Relaxed structures from a DFT study of S substituting for Sc at the metastable form of the coincidence interface of Al3Sc(111) with N-terminated wurtzite AlN(000-1)

They can include metastable forms and reference structures, such as a clean host or a free molecule. Learned potentials proposed many of the starting structures, and made any amorphous part.

A slab (Al133N52SSc26, net moment 6.4 μB), relaxed in r2SCAN with the first 42 atoms held:
212
Lattice="11.5584 0 0 -5.7792 10.0099 0 0 0 37.69" pbc="T T F"
N 8.051 0.807 13.53
N -0.331 1.564 13.531
Al 9.42 2.101 13.467
N 8.975 3.933 13.534
N 4.977 0.054 13.588
N 2.796 2.352 13.649
N 5.889 3.166 13.575
N 0.543 4.616 13.584
N 3.635 5.432 13.571
N -1.694 6.969 13.589
N 1.389 7.705 13.645
N 4.478 8.525 13.577
N -3.926 9.286 13.589
N 6.724 6.248 13.651
Al 3.196 0.533 14.184
Al 6.301 1.373 14.181
Al 0.986 2.839 14.209
Al 4.128 3.683 14.192
Al 7.207 4.435 14.203
Al -1.216 5.163 14.187
Al 1.875 5.885 14.189
Al 4.902 6.737 14.185
Al -3.457 7.501 14.184
Al -0.384 8.271 14.18
Al 2.717 9.033 14.196
Al 5.828 9.775 14.185
Al -2.169 7.077 16.733
Al -3.611 9.604 16.727
Al -0.705 9.588 16.729
Al 6.504 2.029 16.802
Al 0.692 2.117 16.83
Sc 3.564 2.085 16.826
Al 5.026 4.549 16.766
Al 7.94 4.536 16.832
Al -0.761 4.61 16.803
Al 2.16 4.64 16.764
Sc 6.538 7.043 16.824
Sc 0.753 7.132 16.829
Al 3.672 7.075 16.76
Al 2.222 9.6 16.828
Al 5.111 9.616 16.797
Sc 9.395 2.08 16.916
N 3.197 0.56 6.543
N 4.081 3.641 6.535
N 1.849 5.937 6.541
N 4.964 6.726 6.502
N -3.476 7.491 6.543
N -0.372 8.258 6.521
N 6.308 1.321 6.553
N 0.954 2.855 6.594
N 7.194 4.409 6.556
N -1.257 5.18 6.566
N 2.743 9.027 6.561
N 5.851 9.805 6.62
Al 5.027 0.026 6.837
N 9.418 2.099 6.816
Al -1.645 6.962 6.844
Al 4.573 8.498 6.846
Al 8.044 0.843 6.875
Al -0.34 1.572 6.861
Al 2.689 2.372 6.865
Al 5.874 3.063 6.859
Al 9.017 3.919 6.877
Al 0.475 4.614 6.851
Al 3.677 5.483 6.854
Al 6.685 6.227 6.853
Al 1.35 7.754 6.86
Al -3.972 9.305 6.879
N 4.939 0.047 8.811
Al 9.409 2.093 8.835
N 2.8 2.338 8.799
N 5.852 3.175 8.799
N 0.547 4.695 8.817
N 3.613 5.411 8.801
N 6.762 6.225 8.794
N -1.725 6.995 8.815
N 1.421 7.725 8.798
N 4.479 8.503 8.818
N -3.884 9.273 8.816
N 8.06 0.767 8.89
N 8.933 3.927 8.889
N -0.352 1.591 8.97
Al 6.275 1.336 9.185
Al 0.999 2.885 9.184
Al -1.245 5.202 9.197
Al 4.957 6.719 9.205
Al -0.378 8.264 9.207
Al 5.85 9.776 9.171
Al 3.201 0.551 9.297
Al 4.082 3.639 9.289
Al 7.175 4.444 9.291
Al 1.856 5.946 9.293
Al -3.467 7.489 9.297
Al 2.735 8.998 9.297
N 3.183 0.56 11.219
N 6.266 1.353 11.15
N 1.027 2.88 11.162
N 4.085 3.642 11.205
N 7.165 4.452 11.203
N -1.225 5.2 11.161
N 1.861 5.949 11.211
N 4.963 6.714 11.171
N -3.479 7.484 11.22
N -0.361 8.263 11.181
N 2.719 8.991 11.211
N 5.865 9.747 11.151
Al 8.03 0.79 11.546
Al -0.317 1.567 11.457
N 9.405 2.106 11.457
Al 4.971 0.05 11.641
Al 8.966 3.957 11.553
Al 0.534 4.645 11.644
Al -1.687 6.975 11.644
Al 4.513 8.511 11.639
Al 2.766 2.359 11.68
Al 5.865 3.14 11.658
Al 3.638 5.439 11.653
Al 6.725 6.234 11.682
Al 1.392 7.724 11.68
Al -3.935 9.283 11.657
Sc 0.758 0.441 19.226
Al 3.628 0.398 19.172
Sc 6.516 0.377 19.225
Al 9.421 0.395 19.202
Al -0.711 2.944 19.205
Al 2.158 2.945 19.173
Al 5.071 2.905 19.154
Al 7.926 2.907 19.203
Sc -2.196 5.43 19.223
Al 0.716 5.42 19.154
Sc 3.619 5.42 19.226
Al 6.493 5.391 19.171
Al -3.597 7.936 19.174
Al -0.732 7.922 19.172
Al 2.205 7.919 19.174
Al 5.074 7.933 19.152
Sc 6.503 3.747 21.547
Sc 3.631 8.751 21.546
Al -0.704 1.248 21.567
Al 5.066 1.24 21.563
Al 7.951 1.238 21.567
Al 2.18 1.252 21.566
Al -2.164 3.761 21.567
Sc 0.729 3.761 21.552
Al 3.617 3.755 21.564
Al 5.066 6.25 21.558
Al -3.604 6.254 21.562
Al -0.719 6.258 21.561
Al 2.18 6.254 21.561
Al -5.038 8.762 21.561
Sc -2.156 8.756 21.557
Al 0.734 8.752 21.566
Al 0.734 2.076 23.925
Sc 3.619 2.074 23.944
Al 6.509 2.069 23.91
Sc 9.405 2.081 23.927
Al -0.714 4.588 23.929
Al 2.176 4.585 23.915
Al 5.072 4.582 23.909
Al 7.958 4.583 23.918
Al -2.157 7.089 23.936
Sc 0.725 7.09 23.945
Al 3.625 7.083 23.905
Sc 6.52 7.091 23.932
Al -3.594 9.588 23.936
Al -0.72 9.584 23.944
Al 2.17 9.588 23.921
Al 5.071 9.588 23.922
Sc 0.73 0.41 26.289
Sc 6.506 0.415 26.289
Al 9.389 0.424 26.293
Al -0.715 2.91 26.287
Al 2.177 2.909 26.304
Al 5.085 2.922 26.251
Al 7.97 2.903 26.275
Sc -2.145 5.412 26.291
Al 0.739 5.436 26.311
Sc 3.651 5.413 26.255
Al 6.532 5.441 26.278
Al -3.576 7.934 26.329
Al 2.176 7.912 26.263
Al 5.076 7.927 26.271
Al 3.627 0.414 26.376
Al -0.717 7.923 26.376
Sc 6.513 3.757 28.539
Al 9.357 3.71 28.645
Sc 0.704 3.775 28.63
Al 2.302 6.144 28.611
Sc 3.596 8.715 28.571
Al -0.694 1.228 28.688
Al 7.949 1.226 28.694
Al 3.657 3.669 28.684
Al -3.555 6.219 28.715
Al 5.1 6.241 28.655
Al 0.748 8.665 28.71
Al 6.487 8.754 28.705
Al 2.159 1.275 28.761
Al 5.073 1.322 28.751
Al -0.734 6.261 28.76
Sc -2.206 8.764 28.83
S -0.468 9.748 30.521
Al 1.002 6.742 30.836
Al 9.424 2.12 30.925
Al 2.362 4.369 30.947
Al 5.045 4.622 30.938
Al 0.771 2.084 30.994
Al 8.049 4.522 30.995
Al 3.69 6.981 31.029
Sc 6.623 7.047 31.045
Al 4.976 9.612 31.046
Al -3.923 9.714 31.097
Sc 1.999 9.557 31.18
